Relaxed surfaces of MnHTi15C15 (R-3m)

Miller indices refer to the conventional cell with roughly a = 12.2 Å, c = 7.5 Å. A slab's termination, or an adsorbate's site, needn't be the most stable one. Unless it was free, the lattice is the bulk crystal's, which may come from another functional.

A (02-21) slab (45 C, 3 H, 3 Mn and 45 Ti atoms, net moment 8.2 μB), relaxed in r2SCAN with the first 32 atoms held:
96
Lattice="8.6341 0 0 0.0066 8.6341 0 0 0 25.618" pbc="T T F"
Ti 2.161 2.159 11.667
Mn 0.007 0.007 11.766
C 2.138 0.02 11.779
Ti 4.324 0.007 11.766
C 0.022 2.138 11.779
C 4.311 2.165 11.78
Ti 6.488 2.161 11.766
Ti 0.01 4.324 11.766
C 2.168 4.309 11.78
Ti 4.327 4.324 11.766
C 6.485 4.338 11.751
Ti 2.166 6.487 11.766
C 4.343 6.482 11.751
C 8.632 6.509 11.752
C 6.515 8.627 11.752
Ti 6.493 6.488 11.864
C 0.022 0.022 13.898
C 4.311 0.023 13.924
Ti 6.488 0.008 13.92
H 2.168 2.167 13.924
Ti 4.426 2.173 13.93
C 6.485 2.167 13.924
Ti 8.545 2.161 13.918
C 0.026 4.311 13.924
Ti 6.483 4.325 13.929
Ti 2.176 4.424 13.93
Ti 0.013 6.488 13.92
C 2.172 6.484 13.924
Ti 4.33 6.479 13.929
C 6.489 6.484 13.924
Ti 2.167 8.544 13.918
C 4.315 4.312 13.951
C 2.164 0 7.411
C 0.001 2.164 7.411
C 4.324 2.19 7.435
C 2.193 4.322 7.435
C 6.453 4.344 7.448
C 4.349 6.45 7.448
Ti 6.464 6.459 7.392
C 8.626 6.478 7.423
C 6.485 8.621 7.423
Ti 2.178 2.177 7.522
Ti 6.468 2.177 7.499
Ti 8.634 4.329 7.542
Ti 2.182 6.466 7.499
Ti 4.336 8.631 7.542
Mn 4.332 4.329 7.619
Ti 8.636 8.63 7.556
H 6.482 6.477 9.518
Ti 2.157 0.012 9.631
Ti 6.489 0.103 9.638
Ti 0.013 2.157 9.631
C 2.165 2.163 9.605
Ti 4.318 2.162 9.626
C 6.483 2.163 9.598
Ti 6.485 4.225 9.631
Ti 2.165 4.316 9.626
C 4.342 4.339 9.58
C 8.625 4.34 9.588
Ti 0.108 6.489 9.638
C 2.168 6.481 9.598
Ti 4.23 6.482 9.631
C 4.347 8.621 9.588
C 8.628 8.622 9.621
Ti 0.014 0.014 16.047
Ti 6.485 6.48 15.995
C 2.17 0.022 16.088
Ti 4.322 0.017 16.05
C 6.482 0.003 16.111
C 0.023 2.17 16.088
C 4.316 2.197 16.09
Ti 6.483 2.171 16.05
Ti 0.02 4.322 16.05
C 2.2 4.314 16.09
Mn 4.326 4.322 16.056
C 6.456 4.33 16.114
C 0.008 6.482 16.111
Ti 2.176 6.482 16.05
C 4.335 6.453 16.114
Ti 2.174 2.172 16.161
Ti 6.483 4.21 18.144
Ti 4.214 6.479 18.144
H 6.485 6.48 18.124
Ti 2.171 0.02 18.163
Ti 6.485 0.133 18.154
Ti 0.022 2.171 18.163
C 2.173 2.172 18.215
Ti 4.318 2.175 18.156
C 6.485 2.17 18.24
Ti 2.178 4.317 18.156
Ti 0.138 6.485 18.154
C 2.175 6.483 18.24
C 4.352 4.349 18.329
C 8.621 4.353 18.322
C 4.359 8.618 18.322
C 8.628 8.621 18.322
